Relaxed structures: I4/mcm Hf2Si(101) on P6/mmm FeSn(20-21)

2 cells of Hf2Si(101) on 1 of FeSn(20-21), with [11-1] along [1-210]; the film is strained by +0.1% and −2.3% in the plane and +0.8% along its normal. The learned potential PET-MAD placed the film on the substrate, for up to three pairs of terminations. DFT then relaxed up to 6 Å on each side of the interface, with the rest of the substrate held and the rest of the film rigid, and the same atoms of each slab alone.

The interface (18 Fe, 24 Hf, 12 Si and 18 Sn atoms), relaxed in r2SCAN+rVV10:
72
Lattice="5.2901 0 0 2.645 10.0634 0 0 0 38.4" pbc="T T F"
Sn 5.29 7.191 7.655
Fe 1.323 4.849 7.995
Fe 3.968 4.849 7.995
Sn 2.645 9.881 7.995
Fe 5.29 9.881 7.995
Sn 2.645 2.507 8.335
Sn 5.29 3.203 9.694
Fe 1.323 0.86 10.034
Fe 3.968 0.86 10.034
Sn 2.645 5.892 10.034
Fe 5.29 5.892 10.034
Sn 5.29 8.582 10.374
Sn 2.645 9.277 11.734
Sn 2.645 1.903 12.074
Fe 5.29 1.903 12.074
Fe 3.968 6.935 12.074
Fe 6.613 6.935 12.074
Sn 5.29 4.593 12.414
Sn 2.649 5.268 13.774
Fe 1.307 2.93 14.122
Fe 3.973 2.933 14.126
Fe 2.652 7.935 14.13
Sn 5.296 7.899 14.15
Sn 5.289 0.566 14.417
Sn 2.652 1.265 15.768
Fe 2.616 3.972 16.134
Fe 3.961 8.966 16.119
Fe 6.611 8.975 16.176
Sn 5.268 3.809 16.291
Sn 2.459 6.636 16.57
Sn 0.115 0.37 17.941
Fe 5.409 10.002 18.128
Fe 1.306 4.943 18.216
Fe 3.907 4.959 18.227
Sn 4.716 7.478 18.317
Sn 2.727 2.572 18.578
Hf 5.406 2.612 19.85
Hf 7.162 7.494 19.762
Si 5.411 5.248 20.238
Si 4.081 0.099 20.274
Hf 4.13 9.543 20.604
Hf 2.778 4.538 20.692
Hf 2.749 1.926 21.87
Hf 4.095 6.987 21.904
Si 5.399 1.195 22.23
Si 6.727 6.255 22.251
Hf 5.319 3.888 22.634
Hf 6.65 8.912 22.651
Hf 2.798 4.484 23.925
Hf 4.122 9.518 23.907
Si 1.384 2.154 24.285
Si 2.717 7.184 24.298
Hf 4.032 1.41 24.659
Hf 5.363 6.451 24.673
Hf 5.308 3.895 25.951
Hf 6.63 8.927 25.951
Si 2.665 3.136 26.34
Si 3.987 8.168 26.34
Hf 1.241 0.813 26.712
Hf 2.564 5.845 26.712
Hf 4.031 1.41 28.014
Hf 5.353 6.442 28.014
Si 3.924 4.113 28.341
Si 5.247 9.145 28.341
Hf 1.276 3.36 28.776
Hf 2.598 8.392 28.776
Hf 1.186 0.755 29.963
Hf 2.508 5.786 29.963
Si 3.852 0.089 30.522
Si 5.175 5.121 30.522
Hf 3.8 2.763 30.662
Hf 5.122 7.795 30.662

The slab of P6/mmm FeSn(20-21) alone (18 Fe and 18 Sn atoms), relaxed in r2SCAN+rVV10:
36
Lattice="5.2901 0 0 2.645 10.0634 0 0 0 24" pbc="T T F"
Sn 5.29 7.191 6.561
Fe 1.323 4.849 6.901
Fe 3.968 4.849 6.901
Sn 2.645 9.881 6.901
Fe 5.29 9.881 6.901
Sn 2.645 2.507 7.241
Sn 5.29 3.203 8.601
Fe 1.323 0.86 8.941
Fe 3.968 0.86 8.941
Sn 2.645 5.892 8.941
Fe 5.29 5.892 8.941
Sn 5.29 8.582 9.281
Sn 2.645 9.277 10.64
Sn 2.645 1.903 10.98
Fe 5.29 1.903 10.98
Fe 3.968 6.935 10.98
Fe 6.613 6.935 10.98
Sn 5.29 4.593 11.32
Sn 2.64 5.293 12.676
Fe 1.317 2.934 12.989
Fe 3.971 2.938 12.989
Fe 2.645 7.971 13.005
Sn 5.29 7.956 13.035
Sn 5.291 0.599 13.366
Sn 2.643 1.317 14.71
Fe 2.645 3.995 15.009
Sn 5.293 3.886 15.072
Fe 3.98 9.017 15.061
Fe 6.601 9.019 15.063
Sn 2.646 6.715 15.443
Sn 5.284 7.38 16.943
Fe 5.292 10.014 16.94
Fe 3.888 4.946 16.994
Fe 1.397 4.952 16.998
Sn 2.649 10.009 17.249
Sn 2.642 2.636 17.492

The strained slab of I4/mcm Hf2Si(101) alone (24 Hf and 12 Si atoms), relaxed in r2SCAN+rVV10:
36
Lattice="5.2901 0 0 2.645 10.0634 0 0 0 24" pbc="T T F"
Hf 5.59 2.474 6.656
Hf 6.913 7.505 6.656
Si 4.115 0.151 6.82
Si 5.437 5.182 6.82
Hf 2.804 4.483 7.353
Hf 4.126 9.514 7.353
Hf 2.721 1.888 8.536
Hf 4.044 6.92 8.536
Si 5.365 1.113 8.959
Si 6.687 6.145 8.959
Hf 5.27 3.817 9.298
Hf 6.593 8.849 9.298
Hf 2.766 4.431 10.606
Hf 4.088 9.463 10.606
Si 1.347 2.1 10.971
Si 2.669 7.131 10.971
Hf 3.998 1.361 11.353
Hf 5.32 6.392 11.353
Hf 5.266 3.843 12.635
Hf 6.588 8.875 12.635
Si 2.623 3.084 13.024
Si 3.945 8.116 13.024
Hf 1.199 0.761 13.395
Hf 2.522 5.793 13.395
Hf 3.989 1.358 14.698
Hf 5.311 6.39 14.698
Si 3.882 4.061 15.025
Si 5.205 9.093 15.025
Hf 1.234 3.308 15.46
Hf 2.556 8.339 15.46
Hf 1.144 0.703 16.646
Hf 2.466 5.734 16.646
Si 3.811 0.037 17.206
Si 5.133 5.069 17.206
Hf 3.758 2.711 17.346
Hf 5.08 7.743 17.346
